Relaxed structures from a DFT study of these cases:
- tricarbonyl(cycloheptatriene)molybdenum adsorbed on a full inhibitor layer of acetic acid (bound by AcOH + OH* → C2H3O2* + H2O; 5.4 per nm²) on amorphous Al2O3 with 7.2 OH per nm²
- the reaction [C2H3O2]* + Mo(cht)(CO)3 → [C2H3O2]Mo(cht)(CO)2* + CO (Mo(cht)(CO)3 = tricarbonyl(cycloheptatriene)molybdenum) at a full inhibitor layer of acetic acid (bound by AcOH + OH* → C2H3O2* + H2O; 5.4 per nm²) on amorphous Al2O3 with 7.2 OH per nm²
- the reaction Mo(cht)(CO)3 → Mo(cht)(CO)2* + CO (Mo(cht)(CO)3 = tricarbonyl(cycloheptatriene)molybdenum) at a full inhibitor layer of acetic acid (bound by AcOH + OH* → C2H3O2* + H2O; 5.4 per nm²) on amorphous Al2O3 with 7.2 OH per nm²
- tricarbonyl(cycloheptatriene)molybdenum adsorbed on a full inhibitor layer of acetic acid (bound by AcOH + OH* → C2H3O2* + H2O; 5.4 per nm²), less one molecule per cell, on amorphous Al2O3 with 7.2 OH per nm²
- the reaction [C2H3O2]* + Mo(cht)(CO)3 → [C2H3O2]Mo(cht)(CO)2* + CO (Mo(cht)(CO)3 = tricarbonyl(cycloheptatriene)molybdenum) at a full inhibitor layer of acetic acid (bound by AcOH + OH* → C2H3O2* + H2O; 5.4 per nm²), less one molecule per cell, on amorphous Al2O3 with 7.2 OH per nm²
- the reaction Mo(cht)(CO)3 → Mo(cht)(CO)2* + CO (Mo(cht)(CO)3 = tricarbonyl(cycloheptatriene)molybdenum) at a full inhibitor layer of acetic acid (bound by AcOH + OH* → C2H3O2* + H2O; 5.4 per nm²), less one molecule per cell, on amorphous Al2O3 with 7.2 OH per nm²

They can include metastable forms and reference structures, such as a clean host or a free molecule. Learned potentials proposed many of the starting structures, and made any amorphous part.

A slab (Al36C20H32MoO69), relaxed in r2SCAN+rVV10 with the first 52 atoms held:
158
Lattice="10.3634 0 0 -0.0736 10.699 0 0 0 32.5" pbc="T T F"
H 0.559 4.656 6
H 9.607 0.713 6.199
H 5.632 10.403 6.731
O 0.467 5.129 6.829
O 9.748 10.666 6.761
H 9.216 6.821 7.071
O 5.081 10.394 7.52
H 5.85 3.325 7.611
H 1.074 0.032 7.696
O 8.667 6.339 7.703
O 9.895 2.857 7.856
O 7.309 9.059 7.923
O 7.394 1.112 8.008
O 5.21 2.731 8.013
O 2.407 3.369 8.13
Al 9.449 4.684 8.081
Al 1.776 5.05 8.104
O 2.843 6.349 8.106
Al 8.641 10.293 8.097
O 1.708 0.529 8.281
Al 1.059 2.227 8.485
Al 5.694 1.061 8.626
O 7.882 4.029 8.639
O 9.609 8.793 8.656
Al 8.473 2.212 8.85
Al 5.698 9.097 8.78
Al 8.071 7.672 8.858
O 3.776 9.044 9.201
Al 3.864 3.176 9.336
O 0.419 4.942 9.326
O 9.387 0.712 9.424
Al 3.141 7.388 9.432
O 4.031 1.361 9.509
O 6.329 7.542 9.528
Al 2.936 10.63 9.5
O 5.972 10.427 9.972
Al 6.879 4.149 10.114
O 0.801 2.328 10.245
O 5.134 4.168 10.174
Al 10.305 8.272 10.16
O 1.593 7.613 10.329
O 9.011 7.104 10.36
O 7.605 2.534 10.503
O 2.728 4.054 10.619
Al 0.226 0.58 10.739
O 4.096 6.629 10.674
Al 0.954 4.024 10.781
O 1.936 10.629 10.955
O 7.274 5.504 11.122
Al 5.875 6.843 11.183
O 9.971 9.604 11.252
Al 4.009 4.947 11.604
Al 5.899 10.172 11.63
Al 8.899 5.887 11.661
O 10.042 4.497 11.926
Al 8.072 1.863 12.111
Al 1.97 7.316 12.093
O 6.385 8.499 12.111
O 9.754 1.26 12.306
O 2.446 5.684 12.548
O 4.415 10.612 12.483
O 6.847 0.672 12.574
O 5.261 5.956 12.628
Al 2.57 10.417 12.685
O 4.544 3.646 12.815
O 0.31 7.494 12.755
Al 10.036 9.151 12.922
O 2.88 8.535 13.013
O 2.328 1.45 13.215
O 7.723 3.207 13.228
O 8.562 5.911 13.386
O 0.892 10.181 13.591
Al 3.517 2.578 13.751
Al 6.08 3.489 13.828
Al 9.389 4.286 13.829
Al 6.904 8.567 13.838
Al 0.473 1.18 13.891
O 8.681 8.591 13.914
Al 5.446 0.398 13.984
Al 2.076 5.395 14.24
Al 5.099 6.115 14.329
O 0.141 2.884 14.381
Al 9.639 6.953 14.397
O 5.115 2.044 14.515
H 1.479 3.312 14.624
O 2.467 3.707 14.647
O 0.384 5.519 14.584
O 5.443 7.82 14.564
Al 3.666 8.352 14.632
O 6.649 10.095 14.743
O 3.398 6.391 14.939
O 3.952 10.171 14.851
O 6.101 4.851 15.028
O 9.296 0.879 15.254
O 0.429 8.038 15.509
H 3.394 10.591 15.524
O 8.637 4.013 15.551
O 1.736 0.996 15.734
O 8.382 6.71 15.76
Al 7.905 10.608 15.848
Al 9.517 2.535 15.981
O 2.529 8.506 16.107
Al 7.506 5.171 16.268
C 1.242 8.475 16.331
H 1.506 4.693 16.438
H 8.264 7.469 16.357
C 1.619 1.648 16.801
O 6.969 0.961 16.926
O 0.634 2.414 17.05
O 8.161 9.231 16.986
H 3.787 4.066 17.152
O 6.274 6.873 17.162
C 5.089 6.958 17.27
H 3.663 1.573 17.429
C 1.821 4.965 17.432
Mo 3.245 6.779 17.446
H 0.263 9.996 17.387
H 0.064 6.053 17.542
O 8.543 2.369 17.59
C 0.813 9.082 17.616
O 6.485 4.306 17.735
C 7.514 1.703 17.823
C 3.154 4.633 17.827
C 4.774 9.8 17.842
C 2.665 1.517 17.868
O 8.334 5.356 18.054
C 0.919 5.745 18.132
H 0.143 8.409 18.143
H 2.561 0.536 18.333
H 1.663 9.31 18.25
C 8.361 9.443 18.283
H 2.54 2.282 18.628
C 7.321 4.8 18.559
O 8.808 10.494 18.706
H 8.414 7.361 18.799
O 5.161 9.877 18.902
H 5.882 2.215 19.066
H 4.734 4.962 19.145
C 3.669 5.123 19.051
C 6.869 1.761 19.164
C 3.295 7.564 19.205
C 8.037 8.304 19.195
H 6.955 8.197 19.265
H 6.75 0.755 19.549
C 0.75 5.895 19.563
H 7.489 2.331 19.846
H 10.154 6.313 19.851
C 7.114 4.856 20.036
H 8.447 8.51 20.182
H 6.853 5.889 20.282
O 3.324 8.023 20.27
H 6.321 4.202 20.381
C 2.977 5.03 20.398
H 8.052 4.629 20.542
C 1.589 5.551 20.551
H 2.996 3.966 20.684
H 3.604 5.526 21.149
H 1.261 5.706 21.574

A slab (Al36C19H32MoO68), relaxed in r2SCAN+rVV10 with the first 52 atoms held:
156
Lattice="10.3634 0 0 -0.0736 10.699 0 0 0 32.5" pbc="T T F"
H 0.559 4.656 6
H 9.607 0.713 6.199
H 5.632 10.403 6.731
O 0.467 5.129 6.829
O 9.748 10.666 6.761
H 9.216 6.821 7.071
O 5.081 10.394 7.52
H 5.85 3.325 7.611
H 1.074 0.032 7.696
O 8.667 6.339 7.703
O 9.895 2.857 7.856
O 7.309 9.059 7.923
O 7.394 1.112 8.008
O 5.21 2.731 8.013
O 2.407 3.369 8.13
Al 9.449 4.684 8.081
Al 1.776 5.05 8.104
O 2.843 6.349 8.106
Al 8.641 10.293 8.097
O 1.708 0.529 8.281
Al 1.059 2.227 8.485
Al 5.694 1.061 8.626
O 7.882 4.029 8.639
O 9.609 8.793 8.656
Al 8.473 2.212 8.85
Al 5.698 9.097 8.78
Al 8.071 7.672 8.858
O 3.776 9.044 9.201
Al 3.864 3.176 9.336
O 0.419 4.942 9.326
O 9.387 0.712 9.424
Al 3.141 7.388 9.432
O 4.031 1.361 9.509
O 6.329 7.542 9.528
Al 2.936 10.63 9.5
O 5.972 10.427 9.972
Al 6.879 4.149 10.114
O 0.801 2.328 10.245
O 5.134 4.168 10.174
Al 10.305 8.272 10.16
O 1.593 7.613 10.329
O 9.011 7.104 10.36
O 7.605 2.534 10.503
O 2.728 4.054 10.619
Al 0.226 0.58 10.739
O 4.096 6.629 10.674
Al 0.954 4.024 10.781
O 1.936 10.629 10.955
O 7.274 5.504 11.122
Al 5.875 6.843 11.183
O 9.971 9.604 11.252
Al 4.009 4.947 11.604
Al 5.894 10.18 11.633
Al 8.902 5.883 11.662
O 10.046 4.495 11.928
Al 8.074 1.87 12.111
Al 1.979 7.313 12.1
O 6.393 8.5 12.091
O 9.754 1.262 12.304
O 4.409 10.596 12.506
O 6.831 0.697 12.562
O 2.46 5.686 12.568
O 5.263 5.957 12.626
O 0.307 7.483 12.736
Al 2.561 10.415 12.672
O 4.547 3.651 12.822
Al 10.04 9.142 12.916
O 2.877 8.536 13.043
O 2.34 1.443 13.224
O 7.734 3.208 13.239
O 8.568 5.911 13.39
O 0.891 10.181 13.571
Al 3.519 2.583 13.756
Al 6.088 3.485 13.838
Al 6.914 8.545 13.807
Al 0.462 1.173 13.897
Al 9.389 4.283 13.85
O 8.693 8.588 13.924
Al 5.444 0.396 13.996
Al 2.088 5.388 14.264
Al 5.104 6.104 14.33
O 0.142 2.879 14.396
Al 9.672 6.941 14.386
O 5.114 2.044 14.518
O 5.455 7.811 14.541
H 1.461 3.308 14.633
O 0.396 5.499 14.591
O 2.463 3.695 14.667
Al 3.691 8.359 14.655
O 6.663 10.074 14.682
O 4.02 10.161 14.949
O 6.116 4.848 15.029
O 3.41 6.386 14.972
O 9.309 0.869 15.232
O 0.566 8.009 15.393
H 3.325 10.629 15.444
O 8.636 4.011 15.581
O 1.705 0.948 15.703
O 8.499 6.702 15.785
Al 7.924 10.568 15.778
Al 9.503 2.52 15.998
O 2.578 8.523 16.169
Al 7.521 5.215 16.292
H 8.332 7.483 16.338
C 1.279 8.434 16.307
H 2.029 4.391 16.712
O 6.952 0.932 16.799
C 1.61 1.589 16.779
O 8.129 9.217 16.949
O 6.366 6.786 17.012
O 0.635 2.361 17.055
C 5.193 6.961 17.199
H 3.631 1.861 17.355
H 0.286 5.747 17.399
H 0.233 9.904 17.36
Mo 3.387 6.848 17.487
O 8.493 2.302 17.605
C 0.724 8.954 17.577
C 2.161 4.881 17.668
C 2.712 1.453 17.787
C 7.45 1.627 17.754
H 4.213 4.167 17.755
O 6.566 4.29 17.779
H 2.9 0.395 17.982
H -0.031 8.269 17.952
O 8.402 5.374 18.077
C 1.112 5.676 18.1
C 3.467 4.787 18.236
H 1.491 9.107 18.33
C 8.246 9.449 18.254
C 7.444 4.732 18.587
H 2.477 1.975 18.71
O 8.788 10.451 18.685
H 8.018 7.409 18.858
C 6.7 1.597 19.044
H 5.871 2.301 18.971
C 3.632 7.947 19.057
H 6.594 8.402 19.08
H 6.291 0.601 19.196
C 7.684 8.401 19.161
C 3.813 5.576 19.369
C 0.813 6.152 19.438
H 10.168 6.54 19.54
H 4.874 5.551 19.597
H 7.347 1.867 19.872
O 3.795 8.625 19.985
C 7.361 4.593 20.071
H 7.976 8.622 20.185
H 6.477 4.053 20.394
H 8.264 4.094 20.424
H 7.361 5.596 20.504
C 1.572 6.129 20.544
C 2.986 5.669 20.643
H 3.011 4.67 21.103
H 3.508 6.318 21.354
H 1.139 6.512 21.463

A slab (Al36C10H24O66), relaxed in r2SCAN+rVV10 with the first 52 atoms held:
136
Lattice="10.3634 0 0 -0.0736 10.699 0 0 0 27.5" pbc="T T F"
H 0.559 4.656 6
H 9.607 0.713 6.199
H 5.632 10.403 6.731
O 0.467 5.129 6.829
O 9.748 10.666 6.761
H 9.216 6.821 7.071
O 5.081 10.394 7.52
H 5.85 3.325 7.611
H 1.074 0.032 7.696
O 8.667 6.339 7.703
O 9.895 2.857 7.856
O 7.309 9.059 7.923
O 7.394 1.112 8.008
O 5.21 2.731 8.013
O 2.407 3.369 8.13
Al 9.449 4.684 8.081
Al 1.776 5.05 8.104
O 2.843 6.349 8.106
Al 8.641 10.293 8.097
O 1.708 0.529 8.281
Al 1.059 2.227 8.485
Al 5.694 1.061 8.626
O 7.882 4.029 8.639
O 9.609 8.793 8.656
Al 8.473 2.212 8.85
Al 5.698 9.097 8.78
Al 8.071 7.672 8.858
O 3.776 9.044 9.201
Al 3.864 3.176 9.336
O 0.419 4.942 9.326
O 9.387 0.712 9.424
Al 3.141 7.388 9.432
O 4.031 1.361 9.509
O 6.329 7.542 9.528
Al 2.936 10.63 9.5
O 5.972 10.427 9.972
Al 6.879 4.149 10.114
O 0.801 2.328 10.245
O 5.134 4.168 10.174
Al 10.305 8.272 10.16
O 1.593 7.613 10.329
O 9.011 7.104 10.36
O 7.605 2.534 10.503
O 2.728 4.054 10.619
Al 0.226 0.58 10.739
O 4.096 6.629 10.674
Al 0.954 4.024 10.781
O 1.936 10.629 10.955
O 7.274 5.504 11.122
Al 5.875 6.843 11.183
O 9.971 9.604 11.252
Al 4.009 4.947 11.604
Al 5.888 10.165 11.634
Al 8.894 5.912 11.696
O 10.037 4.505 11.932
Al 8.059 1.856 12.094
Al 1.969 7.296 12.099
O 6.372 8.491 12.134
O 9.747 1.274 12.276
O 2.435 5.659 12.547
O 4.401 10.585 12.501
O 6.834 0.676 12.554
O 5.272 5.952 12.625
O 0.284 7.451 12.719
Al 2.557 10.389 12.672
O 4.538 3.627 12.784
Al 10.039 9.111 12.921
O 2.866 8.525 13.037
O 2.335 1.429 13.22
O 7.721 3.195 13.209
O 8.561 5.887 13.45
O 0.883 10.176 13.557
Al 3.513 2.576 13.748
Al 0.462 1.176 13.804
Al 6.068 3.45 13.768
Al 9.471 4.267 13.8
Al 6.907 8.559 13.859
O 8.684 8.555 13.929
Al 5.406 0.373 13.999
O 0.24 2.88 14.33
Al 2.113 5.399 14.27
Al 5.103 6.118 14.32
O 5.106 2.031 14.491
Al 9.659 6.936 14.457
H 1.532 3.323 14.627
O 0.409 5.492 14.592
O 2.522 3.719 14.681
O 5.5 7.796 14.668
Al 3.627 8.315 14.694
O 6.668 10.118 14.706
O 3.436 6.42 14.873
O 6.107 4.811 14.985
O 4.009 10.127 14.96
O 9.415 0.902 15.18
O 0.479 7.98 15.447
O 8.709 3.903 15.516
H 3.314 10.614 15.455
Al 8.022 0.027 15.722
O 1.938 1.004 15.827
O 8.392 6.658 15.871
Al 9.712 2.521 15.975
Al 7.563 5.075 16.042
O 2.51 8.479 16.157
C 1.303 8.154 16.381
O 7.011 1.211 16.689
H 8.584 7.056 16.74
C 1.885 1.831 16.761
O 0.856 2.562 16.987
O 8.268 9.528 16.963
H 5.666 9.821 17.136
H 3.522 3.006 17.364
H 3.803 1.262 17.542
O 8.751 2.231 17.601
C 7.57 1.822 17.666
C 3.066 2.055 17.656
O 6.892 4.991 17.682
H 5.5 8.149 17.724
C 0.864 7.99 17.794
C 7.51 8.806 17.757
H 0.453 6.984 17.929
C 6.031 9.093 17.855
H 0.038 8.673 17.993
O 8.992 5.143 18.415
O 7.994 7.888 18.4
H 1.687 8.157 18.483
C 7.797 5.13 18.649
H 2.746 2.149 18.693
H 5.966 2.73 18.673
C 6.769 2.027 18.904
H 5.816 9.434 18.87
H 6.308 1.086 19.203
H 7.388 2.429 19.7
C 7.225 5.299 20.025
H 6.256 4.815 20.127
H 7.092 6.372 20.172
H 7.929 4.936 20.771

A slab (Al36C20H32MoO69), relaxed in r2SCAN+rVV10 with the first 52 atoms held:
158
Lattice="10.3634 0 0 -0.0736 10.699 0 0 0 32.5" pbc="T T F"
H 0.559 4.656 6
H 9.607 0.713 6.199
H 5.632 10.403 6.731
O 0.467 5.129 6.829
O 9.748 10.666 6.761
H 9.216 6.821 7.071
O 5.081 10.394 7.52
H 5.85 3.325 7.611
H 1.074 0.032 7.696
O 8.667 6.339 7.703
O 9.895 2.857 7.856
O 7.309 9.059 7.923
O 7.394 1.112 8.008
O 5.21 2.731 8.013
O 2.407 3.369 8.13
Al 9.449 4.684 8.081
Al 1.776 5.05 8.104
O 2.843 6.349 8.106
Al 8.641 10.293 8.097
O 1.708 0.529 8.281
Al 1.059 2.227 8.485
Al 5.694 1.061 8.626
O 7.882 4.029 8.639
O 9.609 8.793 8.656
Al 8.473 2.212 8.85
Al 5.698 9.097 8.78
Al 8.071 7.672 8.858
O 3.776 9.044 9.201
Al 3.864 3.176 9.336
O 0.419 4.942 9.326
O 9.387 0.712 9.424
Al 3.141 7.388 9.432
O 4.031 1.361 9.509
O 6.329 7.542 9.528
Al 2.936 10.63 9.5
O 5.972 10.427 9.972
Al 6.879 4.149 10.114
O 0.801 2.328 10.245
O 5.134 4.168 10.174
Al 10.305 8.272 10.16
O 1.593 7.613 10.329
O 9.011 7.104 10.36
O 7.605 2.534 10.503
O 2.728 4.054 10.619
Al 0.226 0.58 10.739
O 4.096 6.629 10.674
Al 0.954 4.024 10.781
O 1.936 10.629 10.955
O 7.274 5.504 11.122
Al 5.875 6.843 11.183
O 9.971 9.604 11.252
Al 4.009 4.947 11.604
Al 5.891 10.168 11.632
Al 8.89 5.907 11.694
O 10.044 4.511 11.934
Al 8.068 1.857 12.097
Al 1.979 7.3 12.101
O 6.368 8.494 12.133
O 9.754 1.266 12.282
O 4.404 10.6 12.489
O 6.839 0.678 12.552
O 2.44 5.663 12.556
O 5.273 5.951 12.622
Al 2.566 10.393 12.666
O 4.535 3.625 12.778
O 0.313 7.474 12.762
Al 10.037 9.126 12.923
O 2.887 8.53 13.02
O 2.334 1.439 13.196
O 7.723 3.196 13.211
O 8.578 5.894 13.449
O 0.894 10.172 13.571
Al 3.509 2.578 13.744
Al 0.482 1.179 13.818
Al 6.065 3.445 13.754
Al 9.483 4.281 13.807
Al 6.908 8.568 13.858
O 8.68 8.558 13.916
Al 5.41 0.38 13.99
O 0.226 2.885 14.327
Al 2.119 5.413 14.284
Al 5.105 6.121 14.316
O 5.104 2.034 14.487
Al 9.673 6.955 14.467
H 1.542 3.333 14.641
O 0.418 5.51 14.613
O 2.524 3.724 14.687
O 5.508 7.795 14.667
Al 3.631 8.312 14.68
O 6.663 10.125 14.705
O 3.446 6.427 14.88
O 4.021 10.128 14.938
O 6.1 4.804 14.967
O 9.398 0.892 15.186
H 3.323 10.605 15.432
O 8.71 3.917 15.532
O 0.335 8.028 15.608
Al 7.995 0.032 15.743
O 1.901 1.013 15.737
O 8.401 6.638 15.864
Al 9.696 2.515 15.963
Al 7.543 5.084 16.012
O 2.447 8.559 16.05
C 1.211 8.557 16.335
O 6.992 1.19 16.743
C 1.852 1.778 16.728
H 8.56 7.082 16.725
O 8.233 9.489 16.936
O 0.852 2.54 16.96
H 0.439 10.251 17.287
H 3.552 2.777 17.463
H 3.673 1.01 17.558
O 8.764 2.212 17.579
O 6.811 5.087 17.626
C 0.813 9.269 17.585
H 5.781 9.952 17.632
C 7.588 1.806 17.7
C 3 1.857 17.683
H 1.826 5.009 17.769
H 5.556 8.2 17.848
C 7.593 8.753 17.799
H -0.006 8.767 18.087
C 6.16 9.065 18.135
H 0.168 6.634 18.191
H 1.67 9.4 18.24
O 8.145 7.777 18.304
H 2.63 1.916 18.707
C 7.493 5.124 18.744
H 5.996 2.663 18.781
O 8.685 4.798 18.755
C 1.723 5.364 18.789
C 6.853 2.014 18.977
C 0.766 6.313 19.038
H 6.064 9.164 19.217
H 6.456 1.061 19.329
H 3.37 4.151 19.397
H 7.505 2.458 19.726
H 5.823 6.048 19.698
C 2.72 4.916 19.824
O 0.341 1.453 19.945
C 0.112 2.591 20.039
C 6.74 5.528 19.966
H 3.37 5.75 20.121
H 9.936 7.621 20.243
O 3.393 8.632 20.163
Mo 10.223 4.509 20.323
C 0.303 6.822 20.3
H 6.491 4.639 20.551
H 7.377 6.153 20.59
C 1.995 4.338 21.029
C 2.776 8.914 21.065
H 2.394 3.412 21.43
C 8.967 3.866 21.63
C 0.57 6.316 21.591
C 1.3 5.149 21.949
O 8.179 3.451 22.387
H 0.035 6.805 22.398
H 1.193 4.817 22.975

A slab (Al36C19H32MoO68), relaxed in r2SCAN+rVV10 with the first 52 atoms held:
156
Lattice="10.3634 0 0 -0.0736 10.699 0 0 0 32.5" pbc="T T F"
H 0.559 4.656 6
H 9.607 0.713 6.199
H 5.632 10.403 6.731
O 0.467 5.129 6.829
O 9.748 10.666 6.761
H 9.216 6.821 7.071
O 5.081 10.394 7.52
H 5.85 3.325 7.611
H 1.074 0.032 7.696
O 8.667 6.339 7.703
O 9.895 2.857 7.856
O 7.309 9.059 7.923
O 7.394 1.112 8.008
O 5.21 2.731 8.013
O 2.407 3.369 8.13
Al 9.449 4.684 8.081
Al 1.776 5.05 8.104
O 2.843 6.349 8.106
Al 8.641 10.293 8.097
O 1.708 0.529 8.281
Al 1.059 2.227 8.485
Al 5.694 1.061 8.626
O 7.882 4.029 8.639
O 9.609 8.793 8.656
Al 8.473 2.212 8.85
Al 5.698 9.097 8.78
Al 8.071 7.672 8.858
O 3.776 9.044 9.201
Al 3.864 3.176 9.336
O 0.419 4.942 9.326
O 9.387 0.712 9.424
Al 3.141 7.388 9.432
O 4.031 1.361 9.509
O 6.329 7.542 9.528
Al 2.936 10.63 9.5
O 5.972 10.427 9.972
Al 6.879 4.149 10.114
O 0.801 2.328 10.245
O 5.134 4.168 10.174
Al 10.305 8.272 10.16
O 1.593 7.613 10.329
O 9.011 7.104 10.36
O 7.605 2.534 10.503
O 2.728 4.054 10.619
Al 0.226 0.58 10.739
O 4.096 6.629 10.674
Al 0.954 4.024 10.781
O 1.936 10.629 10.955
O 7.274 5.504 11.122
Al 5.875 6.843 11.183
O 9.971 9.604 11.252
Al 4.009 4.947 11.604
Al 5.885 10.164 11.633
Al 8.893 5.907 11.695
O 10.044 4.506 11.932
Al 8.057 1.854 12.095
Al 1.974 7.298 12.1
O 6.366 8.497 12.143
O 9.745 1.27 12.273
O 4.399 10.6 12.493
O 6.838 0.667 12.557
O 2.441 5.663 12.554
O 5.271 5.95 12.621
O 0.302 7.463 12.744
Al 2.56 10.389 12.674
O 4.535 3.618 12.771
Al 10.033 9.113 12.922
O 2.876 8.53 13.026
O 2.326 1.431 13.218
O 7.721 3.187 13.214
O 8.578 5.881 13.446
O 0.88 10.174 13.569
Al 3.511 2.574 13.744
Al 0.459 1.178 13.79
Al 6.062 3.444 13.752
Al 9.491 4.279 13.803
O 8.676 8.55 13.914
Al 6.908 8.586 13.872
Al 5.406 0.376 13.997
O 0.241 2.88 14.32
Al 2.123 5.413 14.281
Al 5.113 6.127 14.317
O 5.103 2.032 14.487
Al 9.656 6.945 14.474
H 1.551 3.331 14.631
O 0.421 5.508 14.608
O 2.53 3.725 14.681
O 5.507 7.805 14.669
Al 3.629 8.314 14.684
O 6.67 10.146 14.737
O 3.45 6.428 14.879
O 4.015 10.126 14.941
O 6.106 4.803 14.955
O 9.408 0.905 15.197
O 8.731 3.916 15.531
H 3.341 10.611 15.465
O 0.36 8.022 15.563
Al 7.984 0.096 15.775
O 1.996 0.989 15.84
O 8.387 6.632 15.854
Al 9.731 2.522 15.964
Al 7.55 5.074 16.004
O 2.457 8.539 16.077
C 1.221 8.472 16.355
H 8.466 7.11 16.721
O 7.03 1.316 16.76
C 1.934 1.837 16.753
O 0.888 2.554 16.95
O 8.21 9.595 17.006
H 3.93 1.443 17.431
H 0.354 9.985 17.513
O 8.829 2.276 17.619
H 3.383 3.135 17.58
O 6.791 4.983 17.592
C 7.637 1.906 17.728
C 3.087 2.087 17.674
C 0.801 9.003 17.686
C 7.514 8.836 17.81
H 5.832 10.215 17.872
O 7.943 7.736 18.136
H 0.029 8.378 18.136
H 5.462 8.499 18.186
H 1.662 9.113 18.34
C 6.187 9.3 18.339
H 0.672 4.276 18.376
H 1.489 6.468 18.523
H 2.769 1.941 18.708
H 5.932 2.535 18.821
C 7.271 5.246 18.78
C 6.915 2.107 19.013
O 8.485 5.166 19
C 0.955 4.585 19.375
H 5.251 5.584 19.394
H 6.288 9.432 19.419
H 6.761 1.131 19.48
C 1.35 5.954 19.467
H 7.497 2.735 19.682
C 6.253 5.592 19.816
H 0.31 2.713 20.078
H 6.491 6.576 20.221
C 0.732 3.667 20.378
H 1.648 7.804 20.459
C 1.447 6.751 20.631
H 6.317 4.894 20.652
Mo 9.728 5.734 20.747
C 8.81 7.399 21.039
O 8.214 8.398 21.175
C 1.248 3.816 21.787
H 2.346 3.755 21.817
C 1.184 6.394 21.977
C 8.446 5.11 22.085
H 0.868 2.992 22.391
C 0.766 5.12 22.399
H 1.136 7.215 22.683
O 7.754 4.783 22.959
H 0.447 5.06 23.434
